Relaxed structures: Fm-3m Yb(100) on Cmcm LaRh(001)

3 cells of Yb(100) on 2 of LaRh(001), with [011] along [100]; the film is strained by +4.8% and +1.5% in the plane and −6.0% along its normal. The learned potential PET-MAD placed the film on the substrate, for up to three pairs of terminations. DFT then relaxed up to 6 Å on each side of the interface, with the rest of the substrate held and the rest of the film rigid, and the same atoms of each slab alone.

The interface (12 La, 12 Rh and 15 Yb atoms), relaxed in r2SCAN+rVV10:
39
Lattice="3.966 0 0 0 11.513 0 0 0 38.4" pbc="T T F"
La 0.025 1.241 7.415
La 2.008 6.998 7.415
Rh 0.001 4.871 7.606
Rh 1.984 10.627 7.606
La 1.998 4.078 9.419
La 0.015 9.834 9.419
Rh 2.029 1.074 9.487
Rh 0.046 6.83 9.487
La 0.027 1.524 11.464
Rh 0.038 4.675 11.502
La 2.01 7.281 11.464
Rh 2.021 10.431 11.502
La 1.992 4.13 13.487
La 0.013 9.884 13.501
Rh 1.99 0.963 13.551
Rh 0.011 6.735 13.582
La 3.954 1.601 15.569
Rh 3.959 4.694 15.607
La 1.985 7.301 15.613
Rh 1.981 10.464 15.658
La 1.96 4.148 17.562
La 3.954 10.101 17.558
Rh 1.949 1.03 17.694
Rh 3.947 6.553 17.852
Yb 1.966 7.756 19.365
Yb 3.923 1.51 19.636
Yb 3.931 5.173 20.439
Yb 1.907 10.65 22.034
Yb 1.935 2.989 22.422
Yb 1.927 6.907 22.704
Yb 3.907 1.106 24.817
Yb 3.907 4.943 24.817
Yb 3.907 8.781 24.817
Yb 1.922 3.02 27.541
Yb 1.922 6.858 27.541
Yb 1.922 10.695 27.541
Yb 3.909 1.097 30.244
Yb 3.909 4.934 30.244
Yb 3.909 8.772 30.244

The slab of Cmcm LaRh(001) alone (12 La and 12 Rh atoms), relaxed in r2SCAN+rVV10:
24
Lattice="3.966 0 0 0 11.513 0 0 0 24" pbc="T T F"
La 0.025 1.241 6.942
La 2.008 6.998 6.942
Rh 0.001 4.871 7.133
Rh 1.984 10.627 7.133
La 1.998 4.078 8.946
La 0.015 9.834 8.946
Rh 2.029 1.074 9.014
Rh 0.046 6.83 9.014
La 0.027 1.524 10.991
Rh 0.038 4.675 11.029
La 2.01 7.281 10.991
Rh 2.021 10.431 11.029
Rh 1.982 0.969 13.028
La 1.95 4.11 13.023
Rh 0.03 6.733 13.033
La 0.068 9.86 13.028
Rh 3.865 4.662 15.044
La 3.864 1.608 15.087
La 2.115 7.36 15.103
Rh 2.107 10.426 15.061
Rh 1.608 0.773 17.036
Rh 0.398 6.474 17.037
La 1.944 4.404 17.186
La 0.066 10.203 17.183

The strained slab of Fm-3m Yb(100) alone (15 Yb atoms), relaxed in r2SCAN+rVV10:
15
Lattice="3.966 0 0 0 11.513 0 0 0 24" pbc="T T F"
Yb 3.857 1.091 7.198
Yb 3.848 4.929 7.198
Yb 3.851 8.767 7.198
Yb 1.869 3.01 9.613
Yb 1.867 6.848 9.613
Yb 1.87 10.686 9.613
Yb 3.852 1.092 12.03
Yb 3.852 4.93 12.03
Yb 3.852 8.767 12.03
Yb 1.867 3.006 14.754
Yb 1.867 6.844 14.754
Yb 1.867 10.682 14.754
Yb 3.854 1.083 17.457
Yb 3.854 4.921 17.457
Yb 3.854 8.758 17.457
